Relaxed structures from a DFT study of Ti on Si's site paired with one Si vacancy in TiSi (Pnma)

They can include metastable forms and reference structures, such as a clean host or a free molecule. Learned potentials proposed many of the starting structures, and made any amorphous part.

A periodic cell (Si46Ti49), relaxed in r2SCAN:
95
Lattice="6.5063 0 9.9791 6.5063 0 -9.9791 6.5063 10.8941 0" pbc="T T T"
Si 12.729 10 -8.194
Ti 10.909 8.16 -8.12
Ti 8.539 2.806 -6.981
Si 6.81 0.931 -6.756
Ti 8.61 6.332 -6.843
Si 13.316 8.191 -6.753
Si 10.012 4.394 -5.654
Ti 11.854 6.324 -5.652
Si 10.042 8.147 -5.707
Ti 5.346 2.722 -5.638
Ti 11.858 9.988 -5.63
Ti 9.76 1.814 -4.992
Ti 7.672 4.469 -4.371
Ti 7.499 0.839 -4.325
Si 9.482 6.293 -4.296
Ti 14.17 8.199 -4.33
Si 9.477 9.973 -4.268
Si 16.012 10.129 -4.328
Si 6.219 2.716 -3.219
Ti 10.893 4.467 -3.165
Si 6.236 6.337 -3.235
Si 12.708 6.333 -3.229
Si 12.675 9.95 -3.188
Ti 4.383 0.906 -3.13
Ti 10.883 8.132 -3.135
Ti 10.979 0.823 -3
Ti 8.636 2.68 -1.911
Ti 8.626 6.336 -1.873
Ti 15.115 6.364 -1.862
Ti 15.106 9.974 -1.859
Si 6.772 0.894 -1.762
Si 6.809 4.524 -1.791
Si 13.295 4.524 -1.788
Si 6.807 8.156 -1.775
Si 13.283 8.152 -1.766
Ti 8.634 9.975 -1.845
Si 3.552 0.906 -0.712
Si 10.025 0.889 -0.684
Ti 11.859 2.708 -0.653
Si 10.037 4.52 -0.744
Si 3.545 4.555 -0.736
Ti 5.372 6.355 -0.652
Si 10.044 8.167 -0.713
Si 16.552 8.168 -0.721
Ti 5.365 2.732 -0.643
Ti 11.86 6.338 -0.649
Ti 11.862 9.975 -0.62
Ti 18.387 9.984 -0.637
Ti 7.647 0.897 0.64
Ti 7.656 4.548 0.618
Ti 14.144 4.539 0.634
Ti 7.658 8.186 0.646
Ti 14.146 8.168 0.649
Ti 1.153 0.921 0.65
Si 2.986 2.741 0.681
Si 9.46 2.723 0.71
Si 9.474 6.356 0.71
Si 15.978 6.355 0.719
Si 9.481 10.003 0.742
Si 15.973 9.968 0.734
Si 6.24 2.736 1.76
Si 12.686 2.724 1.761
Ti 10.884 4.548 1.843
Si 6.235 6.372 1.763
Si 12.711 6.368 1.772
Si 12.709 10 1.788
Ti 4.376 0.949 1.909
Ti 10.88 0.899 1.859
Ti 4.412 4.55 1.857
Ti 10.892 8.188 1.87
Ti 8.629 2.723 3.127
Ti 8.635 6.392 3.132
Ti 15.115 9.975 3.142
Si 6.792 0.913 3.216
Si 6.844 4.574 3.185
Si 13.253 4.56 3.212
Si 13.282 8.186 3.233
Ti 8.625 10.057 3.162
Si 10.037 0.902 4.271
Ti 5.513 2.791 4.323
Si 10.041 4.551 4.265
Ti 11.848 6.38 4.349
Si 10.036 8.23 4.293
Ti 11.847 10.055 4.369
Ti 7.665 0.907 5.636
Ti 7.66 4.536 5.627
Ti 14.177 8.144 5.627
Si 9.481 2.727 5.705
Si 9.476 6.376 5.704
Si 6.202 2.698 6.754
Ti 10.909 4.548 6.834
Ti 10.909 8.191 6.84
Si 12.772 9.963 6.765
Ti 8.638 2.73 8.118
Si 6.832 0.905 8.215

A periodic cell (Si46Ti49), relaxed in r2SCAN:
95
Lattice="6.5063 0 9.9791 6.5063 0 -9.9791 6.5063 10.8941 0" pbc="T T T"
Si 12.74 9.997 -8.195
Ti 10.929 8.155 -8.131
Ti 8.615 6.35 -6.852
Ti 8.62 2.754 -6.84
Si 13.309 8.163 -6.774
Si 6.844 0.912 -6.746
Si 10.054 4.585 -5.713
Si 10.034 8.192 -5.726
Ti 5.356 2.715 -5.63
Ti 11.855 6.387 -5.621
Ti 11.87 9.994 -5.637
Ti 14.181 8.176 -4.356
Ti 7.704 0.923 -4.346
Si 9.539 2.75 -4.285
Ti 7.661 4.544 -4.344
Si 9.471 6.382 -4.277
Si 9.455 9.995 -4.275
Si 16.05 10.022 -4.331
Ti 4.413 0.903 -3.154
Si 6.235 2.72 -3.22
Si 6.215 6.345 -3.214
Si 12.745 6.375 -3.218
Si 12.752 9.997 -3.23
Ti 10.891 0.925 -3.099
Ti 10.91 4.598 -3.119
Ti 10.913 8.184 -3.15
Ti 8.622 2.74 -1.852
Ti 8.613 6.348 -1.855
Ti 15.127 6.361 -1.856
Ti 8.602 9.972 -1.868
Ti 15.138 9.978 -1.87
Si 6.81 0.908 -1.771
Si 6.785 4.535 -1.768
Si 13.302 4.554 -1.761
Si 6.784 8.159 -1.77
Si 13.302 8.179 -1.779
Si 3.517 0.905 -0.775
Si 10.032 0.906 -0.704
Si 3.546 4.54 -0.73
Si 10.043 4.54 -0.707
Si 10.043 8.164 -0.733
Si 16.559 8.168 -0.717
Ti 11.864 9.991 -0.65
Ti 5.36 2.71 -0.632
Ti 11.868 2.727 -0.634
Ti 5.374 6.351 -0.608
Ti 11.864 6.36 -0.642
Ti 18.378 9.982 -0.63
Ti 1.148 0.907 0.628
Ti 7.659 4.548 0.631
Ti 14.155 4.537 0.636
Ti 7.635 8.154 0.639
Ti 14.161 8.152 0.624
Ti 7.63 0.908 0.66
Si 2.956 2.727 0.694
Si 9.459 2.717 0.733
Si 9.471 6.353 0.726
Si 15.984 6.351 0.718
Si 9.463 9.973 0.692
Si 15.972 9.98 0.73
Ti 4.444 0.908 1.667
Si 12.728 2.71 1.78
Si 6.261 2.803 1.82
Si 12.721 6.331 1.763
Ti 10.905 8.156 1.85
Si 12.742 9.948 1.77
Ti 10.897 0.904 1.863
Ti 4.367 4.536 1.854
Ti 10.888 4.526 1.865
Si 6.249 6.277 1.872
Ti 8.574 2.661 3.14
Ti 8.599 6.332 3.136
Ti 8.65 9.984 3.133
Ti 15.074 10.017 3.137
Si 6.629 0.919 3.242
Si 13.301 4.527 3.217
Si 13.325 8.117 3.188
Ti 3.936 1.001 4.175
Si 9.987 4.507 4.25
Si 10.035 0.905 4.261
Ti 5.581 3.098 4.336
Ti 11.854 6.321 4.346
Si 10.023 8.125 4.261
Ti 11.929 9.783 4.37
Ti 7.6 0.921 5.607
Ti 14.142 8.17 5.622
Si 9.465 2.708 5.711
Ti 7.658 4.542 5.662
Si 9.475 6.335 5.709
Si 6.211 2.745 6.781
Ti 10.906 4.524 6.833
Ti 10.893 8.149 6.846
Si 12.711 9.98 6.781
Ti 8.606 2.738 8.112
Si 6.793 0.911 8.198

A periodic cell (Si46Ti49), relaxed in r2SCAN:
95
Lattice="6.5063 0 9.9791 6.5063 0 -9.9791 6.5063 10.8941 0" pbc="T T T"
Si 12.74 10.008 -8.192
Ti 10.91 8.178 -8.127
Ti 8.62 2.828 -6.861
Ti 8.627 6.354 -6.847
Si 13.287 8.166 -6.762
Si 6.889 0.914 -6.735
Si 10.044 4.577 -5.685
Si 10.041 8.193 -5.718
Ti 5.369 2.708 -5.635
Ti 11.872 6.361 -5.629
Ti 11.874 10.007 -5.639
Ti 7.685 0.906 -4.336
Si 9.508 2.717 -4.301
Ti 7.661 4.555 -4.348
Si 9.474 6.381 -4.264
Ti 14.168 8.158 -4.35
Si 9.466 9.998 -4.272
Si 16.026 9.996 -4.31
Ti 4.415 0.912 -3.157
Si 6.235 2.724 -3.229
Si 6.221 6.351 -3.215
Si 12.727 6.36 -3.217
Si 12.742 9.987 -3.228
Ti 10.893 0.914 -3.129
Ti 10.895 4.559 -3.117
Ti 10.909 8.185 -3.139
Ti 8.609 2.734 -1.854
Ti 15.122 6.363 -1.854
Ti 8.612 9.973 -1.861
Ti 15.127 9.979 -1.859
Si 6.803 0.906 -1.781
Si 6.784 4.535 -1.774
Si 13.298 4.551 -1.766
Ti 8.611 6.347 -1.845
Si 6.788 8.161 -1.76
Si 13.296 8.173 -1.776
Si 3.517 0.908 -0.78
Si 10.026 0.915 -0.71
Ti 5.345 2.705 -0.68
Si 3.538 4.549 -0.737
Si 10.033 4.53 -0.704
Si 10.045 8.166 -0.723
Si 16.551 8.174 -0.713
Ti 11.868 2.725 -0.621
Ti 5.358 6.346 -0.631
Ti 11.86 6.356 -0.64
Ti 11.868 9.992 -0.638
Ti 18.372 9.987 -0.624
Ti 1.181 0.916 0.644
Ti 7.636 4.542 0.637
Ti 14.164 4.535 0.638
Ti 7.656 8.169 0.647
Ti 14.162 8.165 0.633
Ti 7.622 0.894 0.653
Si 3.011 2.739 0.699
Si 9.409 2.717 0.748
Si 9.465 6.343 0.728
Si 15.982 6.357 0.724
Si 9.494 9.993 0.705
Si 15.964 9.997 0.73
Ti 4.547 0.964 1.62
Si 12.742 2.709 1.786
Si 6.22 6.348 1.779
Si 12.728 6.34 1.764
Si 12.748 9.966 1.796
Ti 10.907 0.915 1.857
Ti 10.911 4.52 1.853
Ti 4.388 4.562 1.861
Ti 10.915 8.16 1.857
Ti 8.581 2.703 3.139
Si 6.763 4.493 3.124
Ti 8.596 6.335 3.143
Ti 8.608 9.896 3.123
Ti 15.081 10.018 3.146
Si 6.64 0.972 3.183
Si 13.292 4.545 3.217
Si 13.32 8.133 3.204
Ti 3.676 0.918 4.06
Si 10.034 0.912 4.258
Si 10.036 4.516 4.257
Si 10.039 8.132 4.282
Ti 5.396 2.859 4.428
Ti 11.863 6.339 4.35
Ti 11.927 9.85 4.395
Ti 7.615 0.905 5.615
Ti 7.633 4.543 5.61
Ti 14.149 8.179 5.63
Si 9.457 2.716 5.702
Si 9.471 6.33 5.71
Si 6.222 2.732 6.802
Ti 10.909 4.525 6.835
Si 12.719 9.98 6.796
Ti 10.896 8.149 6.853
Ti 8.611 2.739 8.115
Si 6.799 0.908 8.218

A periodic cell (Si46Ti49), relaxed in r2SCAN:
95
Lattice="6.5063 0 9.9791 6.5063 0 -9.9791 6.5063 10.8941 0" pbc="T T T"
Si 12.737 10.003 -8.197
Ti 10.907 8.179 -8.127
Ti 8.629 6.348 -6.85
Ti 8.634 2.756 -6.836
Si 13.312 8.183 -6.763
Si 6.856 0.912 -6.747
Si 10.047 4.564 -5.691
Si 10.035 8.196 -5.721
Ti 5.368 2.711 -5.633
Ti 11.862 6.38 -5.628
Ti 11.87 10.003 -5.634
Ti 7.663 4.544 -4.352
Ti 7.697 0.918 -4.341
Si 9.465 6.383 -4.276
Ti 14.17 8.163 -4.345
Si 9.461 9.998 -4.266
Si 16.021 9.993 -4.295
Si 9.546 2.731 -4.25
Ti 4.418 0.918 -3.154
Si 6.242 2.72 -3.222
Si 6.222 6.342 -3.22
Si 12.732 6.352 -3.212
Si 12.746 9.996 -3.224
Ti 10.871 0.883 -3.095
Ti 10.869 4.608 -3.114
Ti 10.914 8.182 -3.146
Si 13.234 4.454 -1.885
Ti 15.096 6.331 -1.851
Ti 8.619 6.35 -1.859
Ti 8.588 9.994 -1.858
Ti 15.125 9.971 -1.856
Si 6.807 0.91 -1.767
Ti 8.625 2.735 -1.845
Si 6.792 4.535 -1.777
Si 6.789 8.156 -1.766
Si 13.294 8.172 -1.781
Si 3.522 0.911 -0.772
Si 10.022 0.902 -0.698
Si 3.538 4.535 -0.737
Si 10.042 4.54 -0.707
Ti 11.875 6.344 -0.651
Si 10.048 8.171 -0.735
Si 16.548 8.164 -0.717
Ti 5.361 2.72 -0.633
Ti 11.846 2.717 -0.626
Ti 5.359 6.347 -0.643
Ti 11.866 9.993 -0.644
Ti 18.378 9.991 -0.627
Ti 1.139 0.902 0.6
Ti 14.138 4.541 0.596
Ti 7.649 4.551 0.632
Ti 14.156 8.148 0.624
Ti 7.651 8.177 0.636
Ti 7.63 0.913 0.669
Si 2.951 2.73 0.694
Si 9.459 2.722 0.736
Si 15.982 6.347 0.716
Si 9.478 6.358 0.717
Si 9.468 9.982 0.697
Si 15.962 9.983 0.734
Ti 4.435 0.908 1.689
Si 12.738 2.707 1.772
Si 6.228 2.752 1.794
Si 12.727 6.334 1.76
Si 6.218 6.375 1.764
Si 12.743 9.957 1.779
Ti 10.895 0.907 1.864
Ti 4.401 4.546 1.859
Ti 10.907 4.529 1.856
Ti 10.91 8.162 1.854
Ti 8.569 2.7 3.148
Ti 8.628 6.357 3.129
Ti 8.637 9.966 3.139
Ti 15.082 10.016 3.149
Si 13.313 4.527 3.205
Si 6.815 4.588 3.189
Si 13.329 8.123 3.191
Si 6.642 0.912 3.266
Ti 3.837 0.943 4.186
Si 10.027 0.915 4.271
Si 10.031 4.511 4.265
Ti 11.866 6.329 4.343
Si 10.035 8.135 4.281
Ti 11.935 9.801 4.398
Ti 5.489 2.928 4.491
Ti 7.62 0.871 5.625
Ti 7.642 4.562 5.604
Ti 14.145 8.174 5.626
Si 9.406 2.712 5.721
Si 9.47 6.327 5.71
Ti 10.914 4.513 6.832
Si 12.719 9.98 6.81
Ti 10.9 8.141 6.856
Si 6.744 0.985 8.113
Ti 8.611 2.73 8.108

A periodic cell (Si46Ti49), relaxed in r2SCAN:
95
Lattice="6.5063 0 9.9791 6.5063 0 -9.9791 6.5063 10.8941 0" pbc="T T T"
Si 12.747 9.993 -8.182
Ti 10.905 8.177 -8.121
Ti 8.612 6.358 -6.854
Ti 8.621 2.765 -6.845
Si 6.871 0.897 -6.728
Si 13.344 8.173 -6.736
Si 10.027 4.576 -5.699
Si 10.024 8.19 -5.722
Ti 5.355 2.711 -5.634
Ti 11.852 6.38 -5.635
Ti 11.858 9.992 -5.634
Si 16.038 9.888 -4.356
Ti 7.701 0.88 -4.322
Si 9.509 2.719 -4.298
Ti 7.655 4.547 -4.346
Si 9.463 6.379 -4.273
Ti 14.141 8.157 -4.334
Si 9.451 9.991 -4.272
Ti 4.406 0.906 -3.153
Si 6.232 2.716 -3.225
Si 6.218 6.346 -3.216
Si 12.72 6.359 -3.22
Si 12.732 9.983 -3.221
Ti 10.868 0.889 -3.116
Ti 10.889 4.566 -3.124
Ti 10.899 8.181 -3.14
Ti 8.617 2.729 -1.853
Ti 8.614 6.349 -1.855
Ti 15.131 6.354 -1.883
Ti 8.603 9.977 -1.868
Ti 15.125 9.974 -1.863
Si 6.802 0.904 -1.769
Si 6.788 4.535 -1.776
Si 13.295 4.549 -1.767
Si 6.791 8.162 -1.765
Si 13.299 8.167 -1.777
Si 3.515 0.908 -0.773
Si 10.028 0.903 -0.707
Si 3.539 4.543 -0.734
Si 10.043 4.536 -0.713
Si 10.044 8.167 -0.735
Si 16.543 8.171 -0.708
Ti 5.358 2.717 -0.641
Ti 11.866 2.721 -0.627
Ti 5.361 6.356 -0.638
Ti 11.862 6.357 -0.646
Ti 11.86 9.986 -0.645
Ti 18.374 9.982 -0.62
Ti 1.155 0.905 0.637
Ti 14.155 4.533 0.639
Ti 7.655 4.557 0.633
Ti 7.666 8.171 0.646
Ti 14.154 8.157 0.63
Ti 7.632 0.909 0.666
Si 2.966 2.731 0.696
Si 9.461 2.72 0.734
Si 9.485 6.355 0.718
Si 15.979 6.353 0.716
Si 9.474 9.982 0.695
Si 15.962 9.987 0.737
Ti 4.449 0.911 1.673
Si 12.734 2.702 1.79
Si 6.238 2.756 1.784
Si 12.725 6.331 1.756
Si 6.23 6.377 1.774
Ti 10.921 8.166 1.821
Si 12.737 9.96 1.768
Ti 10.899 0.904 1.864
Ti 10.905 4.533 1.864
Ti 4.405 4.551 1.856
Ti 8.578 2.703 3.149
Ti 8.64 6.368 3.129
Ti 8.645 9.933 3.14
Ti 15.065 10.003 3.147
Si 13.3 4.533 3.221
Si 6.834 4.592 3.206
Si 13.282 8.123 3.191
Si 6.635 0.896 3.264
Ti 3.729 0.872 4.158
Si 10.024 0.902 4.265
Si 10.031 4.542 4.276
Ti 11.873 6.331 4.34
Ti 5.408 2.897 4.383
Ti 11.86 9.773 4.384
Ti 7.611 0.909 5.63
Ti 7.666 4.562 5.637
Si 9.52 6.433 5.616
Ti 14.126 8.167 5.617
Si 9.462 2.716 5.706
Si 6.202 2.735 6.786
Ti 10.895 4.54 6.832
Si 12.704 9.974 6.785
Ti 10.905 8.138 6.891
Ti 8.604 2.737 8.111
Si 6.785 0.907 8.206

A periodic cell (Si46Ti49), relaxed in r2SCAN:
95
Lattice="6.5063 0 9.9791 6.5063 0 -9.9791 6.5063 10.8941 0" pbc="T T T"
Si 12.692 9.967 -8.2
Ti 10.91 8.176 -8.117
Ti 8.587 2.937 -6.883
Si 6.965 0.873 -6.764
Ti 8.613 6.384 -6.839
Si 10.098 4.596 -5.706
Si 10.1 8.195 -5.724
Ti 5.38 2.687 -5.641
Ti 11.915 6.415 -5.624
Ti 11.884 10.023 -5.642
Si 9.502 2.645 -4.406
Ti 7.681 4.553 -4.354
Ti 7.639 0.874 -4.332
Si 9.498 6.378 -4.273
Ti 14.181 8.109 -4.271
Si 9.484 9.989 -4.268
Si 15.971 9.977 -4.293
Ti 10.884 0.885 -3.179
Si 6.242 2.724 -3.228
Si 12.714 6.337 -3.2
Si 6.229 6.351 -3.211
Si 12.727 9.963 -3.211
Ti 4.414 0.903 -3.146
Ti 10.891 4.518 -3.148
Ti 10.911 8.176 -3.125
Ti 8.639 2.726 -1.894
Ti 8.629 6.37 -1.859
Si 6.805 0.905 -1.779
Si 6.814 4.54 -1.774
Si 13.288 4.533 -1.772
Ti 15.115 6.359 -1.844
Si 6.784 8.172 -1.782
Ti 8.61 9.988 -1.845
Ti 15.119 9.968 -1.849
Si 13.287 8.168 -1.748
Si 3.524 0.909 -0.742
Si 10.045 0.908 -0.74
Si 10.047 4.543 -0.728
Si 3.549 4.552 -0.732
Si 10.043 8.2 -0.699
Si 16.562 8.167 -0.71
Ti 18.368 9.994 -0.653
Ti 5.371 2.729 -0.64
Ti 11.872 2.723 -0.635
Ti 5.39 6.351 -0.605
Ti 11.861 6.36 -0.635
Ti 11.86 10.004 -0.617
Ti 7.667 0.909 0.638
Ti 7.663 4.582 0.639
Ti 14.156 4.55 0.643
Ti 7.654 8.191 0.591
Ti 14.164 8.165 0.643
Ti 1.165 0.924 0.657
Si 9.474 2.728 0.711
Si 2.989 2.752 0.71
Si 9.482 6.37 0.719
Si 15.992 6.362 0.731
Si 15.987 9.99 0.722
Si 9.456 10.014 0.831
Ti 4.568 0.975 1.665
Si 12.735 2.727 1.794
Si 6.293 2.773 1.763
Ti 4.455 4.583 1.838
Si 12.716 6.373 1.774
Si 12.761 9.969 1.776
Ti 10.916 0.918 1.851
Ti 10.901 4.547 1.852
Si 6.308 6.468 1.872
Ti 10.886 8.183 1.899
Ti 8.616 2.726 3.139
Ti 15.115 9.997 3.137
Si 6.765 0.911 3.211
Si 6.797 4.574 3.221
Si 13.257 4.58 3.227
Ti 8.664 6.329 3.153
Si 13.3 8.176 3.231
Ti 8.194 9.399 3.186
Ti 3.159 0.72 3.788
Si 10.055 0.903 4.26
Ti 5.331 2.711 4.308
Si 10.072 4.514 4.273
Si 10.034 8.127 4.331
Ti 11.864 6.361 4.368
Ti 11.866 9.967 4.368
Ti 7.65 0.907 5.622
Ti 7.657 4.528 5.63
Ti 14.161 8.179 5.63
Si 9.484 2.712 5.71
Si 9.497 6.305 5.739
Si 6.202 2.714 6.746
Ti 10.927 4.518 6.847
Si 12.724 9.986 6.764
Ti 10.904 8.161 6.857
Ti 8.613 2.733 8.119
Si 6.789 0.914 8.207

A periodic cell (Si46Ti49), relaxed in r2SCAN:
95
Lattice="6.5063 0 9.9791 6.5063 0 -9.9791 6.5063 10.8941 0" pbc="T T T"
Si 12.733 10.001 -8.189
Ti 10.905 8.175 -8.124
Ti 8.582 2.828 -6.847
Ti 8.616 6.35 -6.838
Si 13.284 8.161 -6.758
Si 6.876 0.908 -6.728
Si 10.034 4.563 -5.684
Si 10.039 8.185 -5.715
Ti 5.357 2.706 -5.648
Ti 11.86 6.363 -5.627
Ti 11.871 10.006 -5.625
Ti 7.673 0.923 -4.329
Si 9.447 2.734 -4.266
Ti 7.656 4.574 -4.348
Si 9.47 6.373 -4.261
Ti 14.164 8.161 -4.341
Si 9.463 9.991 -4.269
Si 16.001 9.991 -4.284
Ti 4.403 0.882 -3.151
Si 6.223 6.339 -3.199
Si 12.735 6.352 -3.216
Si 12.747 9.999 -3.207
Ti 10.893 0.921 -3.135
Ti 10.908 4.557 -3.123
Ti 10.915 8.181 -3.142
Si 6.764 0.981 -1.856
Si 6.747 4.457 -1.867
Ti 15.124 6.356 -1.852
Ti 8.611 9.974 -1.867
Ti 8.631 2.735 -1.848
Si 13.302 4.543 -1.764
Ti 8.594 6.332 -1.845
Si 6.786 8.165 -1.766
Si 13.296 8.168 -1.775
Ti 15.105 9.992 -1.839
Si 3.518 0.903 -0.768
Si 10.04 0.911 -0.719
Si 3.54 4.542 -0.728
Si 10.048 4.536 -0.716
Si 10.045 8.162 -0.733
Si 16.553 8.173 -0.715
Ti 5.347 2.716 -0.639
Ti 11.873 2.723 -0.621
Ti 5.368 6.342 -0.642
Ti 11.866 6.354 -0.642
Ti 11.874 9.999 -0.644
Ti 18.376 9.988 -0.626
Ti 1.16 0.906 0.643
Ti 7.636 0.899 0.631
Ti 14.155 4.538 0.646
Ti 7.643 4.554 0.604
Ti 7.647 8.163 0.641
Ti 14.162 8.163 0.632
Si 2.969 2.726 0.698
Si 9.457 2.72 0.728
Si 9.475 6.352 0.721
Si 15.984 6.353 0.723
Si 9.473 9.976 0.697
Si 15.973 9.991 0.73
Ti 4.47 0.903 1.668
Si 6.247 2.747 1.762
Si 12.728 2.708 1.792
Si 12.723 6.348 1.767
Si 6.218 6.358 1.767
Si 12.749 9.958 1.772
Ti 10.902 0.91 1.862
Ti 4.399 4.542 1.86
Ti 10.904 4.53 1.856
Ti 10.905 8.162 1.857
Ti 8.591 2.7 3.146
Ti 8.618 6.351 3.136
Ti 8.598 9.893 3.129
Ti 15.093 10.003 3.143
Si 6.686 0.908 3.234
Si 13.273 4.549 3.223
Si 6.809 4.56 3.203
Si 13.309 8.142 3.21
Ti 3.585 0.922 4.112
Si 10.036 0.903 4.26
Si 10.039 4.521 4.26
Si 10.035 8.139 4.29
Ti 5.394 2.836 4.385
Ti 11.858 6.34 4.363
Ti 11.895 9.872 4.382
Ti 7.641 0.917 5.629
Ti 7.655 4.523 5.624
Ti 14.148 8.169 5.632
Si 9.518 2.713 5.72
Si 9.469 6.331 5.716
Si 6.22 2.731 6.787
Ti 10.901 4.544 6.838
Si 12.719 9.986 6.787
Ti 10.901 8.145 6.856
Ti 8.624 2.732 8.108
Si 6.798 0.91 8.212

A periodic cell (Si46Ti49), relaxed in r2SCAN:
95
Lattice="6.5063 0 9.9791 6.5063 0 -9.9791 6.5063 10.8941 0" pbc="T T T"
Si 12.735 9.986 -8.205
Ti 10.901 8.171 -8.107
Ti 8.721 2.625 -6.852
Ti 8.613 6.354 -6.851
Si 6.839 0.887 -6.756
Si 13.345 8.191 -6.756
Si 10.041 4.548 -5.716
Si 10.034 8.172 -5.712
Ti 5.368 2.704 -5.639
Ti 11.874 6.374 -5.64
Ti 11.856 9.986 -5.627
Si 9.592 2.603 -4.384
Ti 7.665 0.917 -4.339
Ti 7.691 4.492 -4.35
Si 9.466 6.353 -4.276
Ti 14.171 8.16 -4.339
Si 9.434 9.986 -4.285
Si 15.893 9.986 -4.163
Ti 4.391 0.899 -3.151
Si 6.221 2.716 -3.225
Si 6.211 6.336 -3.215
Si 12.727 6.362 -3.224
Ti 10.898 8.178 -3.151
Si 12.73 9.986 -3.208
Ti 10.899 4.544 -3.144
Ti 10.853 0.915 -2.998
Ti 8.636 2.717 -1.89
Ti 8.61 6.351 -1.871
Ti 15.142 6.361 -1.89
Ti 8.595 9.986 -1.879
Si 6.782 0.915 -1.766
Si 6.799 4.531 -1.782
Si 13.305 4.547 -1.782
Si 6.78 8.192 -1.8
Si 13.288 8.163 -1.766
Ti 15.074 9.986 -1.767
Si 3.532 0.905 -0.756
Si 10.038 8.172 -0.757
Si 10.01 0.903 -0.654
Si 3.544 4.547 -0.734
Si 10.05 4.531 -0.734
Si 16.516 8.175 -0.655
Ti 5.364 2.729 -0.642
Ti 11.872 2.713 -0.641
Ti 11.87 6.349 -0.642
Ti 5.366 6.364 -0.642
Ti 11.867 9.986 -0.624
Ti 18.359 9.986 -0.648
Ti 1.153 0.898 0.622
Ti 14.165 4.516 0.616
Ti 7.659 4.562 0.615
Ti 7.659 8.18 0.622
Ti 7.624 0.901 0.66
Si 2.973 2.734 0.693
Si 9.458 2.73 0.727
Si 9.479 6.344 0.692
Si 15.964 6.348 0.727
Ti 14.13 8.177 0.661
Si 9.467 9.986 0.705
Si 15.955 9.986 0.774
Ti 4.403 0.947 1.772
Si 12.751 2.689 1.766
Si 6.254 2.771 1.778
Ti 10.926 4.519 1.849
Ti 4.42 4.559 1.849
Si 12.761 6.307 1.779
Si 6.245 6.389 1.766
Ti 10.909 8.131 1.77
Si 12.673 9.986 1.832
Ti 10.901 0.906 1.872
Ti 8.614 2.724 3.128
Ti 8.721 6.453 3.128
Ti 15.097 9.985 3.145
Si 6.717 0.926 3.244
Si 13.39 4.455 3.187
Si 6.884 4.623 3.187
Si 13.22 8.153 3.245
Ti 8.646 9.986 3.178
Ti 4.296 0.525 4.341
Si 10.033 0.905 4.267
Ti 5.449 2.907 4.34
Si 10.041 4.528 4.263
Ti 11.955 6.169 4.34
Ti 10.789 8.543 4.337
Ti 7.621 0.938 5.615
Ti 7.691 4.586 5.629
Si 9.591 6.473 5.597
Ti 14.127 8.141 5.615
Si 9.467 2.725 5.703
Si 12.623 9.987 6.624
Si 6.211 2.742 6.764
Ti 10.899 4.534 6.835
Ti 10.852 8.165 6.979
Ti 8.61 2.727 8.108
Si 6.781 0.886 8.18

A periodic cell (Si46Ti49), relaxed in r2SCAN:
95
Lattice="6.5063 0 9.9791 6.5063 0 -9.9791 6.5063 10.8941 0" pbc="T T T"
Si 12.757 9.989 -8.229
Ti 10.933 8.174 -8.146
Ti 8.62 2.748 -6.856
Ti 8.641 6.351 -6.858
Si 6.863 0.905 -6.795
Si 13.322 8.177 -6.78
Si 10.062 4.519 -5.705
Si 10.069 8.171 -5.74
Ti 11.884 9.992 -5.651
Ti 11.887 6.352 -5.65
Ti 7.708 0.816 -4.393
Ti 7.707 4.627 -4.372
Ti 14.2 8.184 -4.365
Si 16.069 10.046 -4.371
Si 9.452 2.675 -4.324
Si 9.514 6.369 -4.285
Si 9.477 9.963 -4.298
Ti 6.181 2.705 -3.42
Ti 10.936 0.924 -3.159
Ti 10.922 4.522 -3.159
Si 12.761 6.341 -3.246
Si 6.251 6.384 -3.222
Ti 10.939 8.166 -3.156
Si 12.767 9.961 -3.226
Ti 4.387 0.787 -3.117
Ti 8.625 2.731 -1.874
Ti 8.633 6.365 -1.872
Ti 15.155 6.351 -1.877
Ti 8.647 9.99 -1.877
Ti 15.155 9.96 -1.898
Si 6.805 0.903 -1.822
Si 6.786 4.533 -1.824
Si 13.33 4.532 -1.797
Si 6.817 8.19 -1.794
Si 13.327 8.15 -1.796
Si 10.055 0.904 -0.756
Si 3.575 0.898 -0.712
Ti 5.404 2.713 -0.66
Ti 11.878 2.721 -0.677
Si 3.576 4.54 -0.716
Si 10.059 4.54 -0.748
Ti 11.889 6.346 -0.669
Ti 5.395 6.373 -0.651
Si 10.069 8.168 -0.743
Si 16.578 8.17 -0.742
Ti 11.901 9.966 -0.651
Ti 18.395 9.996 -0.666
Ti 1.186 0.894 0.612
Ti 7.669 0.894 0.627
Ti 7.67 4.549 0.622
Ti 14.193 4.542 0.614
Ti 7.676 8.17 0.625
Ti 14.183 8.169 0.62
Si 2.997 2.719 0.713
Si 9.483 2.72 0.697
Si 9.5 6.354 0.7
Si 16.011 6.358 0.709
Si 9.505 9.975 0.712
Si 16.004 9.986 0.693
Si 12.78 2.716 1.708
Si 12.752 6.353 1.743
Ti 4.421 0.9 1.842
Ti 10.931 0.911 1.832
Si 6.249 2.72 1.754
Ti 10.933 4.53 1.831
Si 6.243 6.355 1.763
Ti 10.932 8.168 1.842
Si 12.749 9.98 1.757
Ti 4.421 4.531 1.858
Ti 8.628 2.711 3.125
Ti 8.629 6.367 3.108
Ti 8.637 9.964 3.116
Ti 15.127 9.98 3.102
Si 6.768 0.906 3.217
Si 6.818 4.532 3.208
Si 13.323 4.538 3.176
Si 13.321 8.162 3.196
Ti 11.801 2.719 4.127
Si 10.036 0.879 4.242
Si 10.037 4.559 4.244
Ti 5.384 2.734 4.337
Ti 11.881 6.355 4.33
Si 10.066 8.18 4.253
Ti 11.902 9.958 4.328
Ti 7.685 0.927 5.609
Ti 7.695 4.515 5.612
Ti 14.175 8.172 5.606
Si 9.602 2.718 5.711
Si 9.482 6.374 5.681
Si 6.251 2.726 6.737
Si 12.754 9.999 6.737
Ti 10.926 8.182 6.823
Ti 10.896 4.648 6.854
Ti 8.66 2.72 8.106
Si 6.82 0.914 8.179
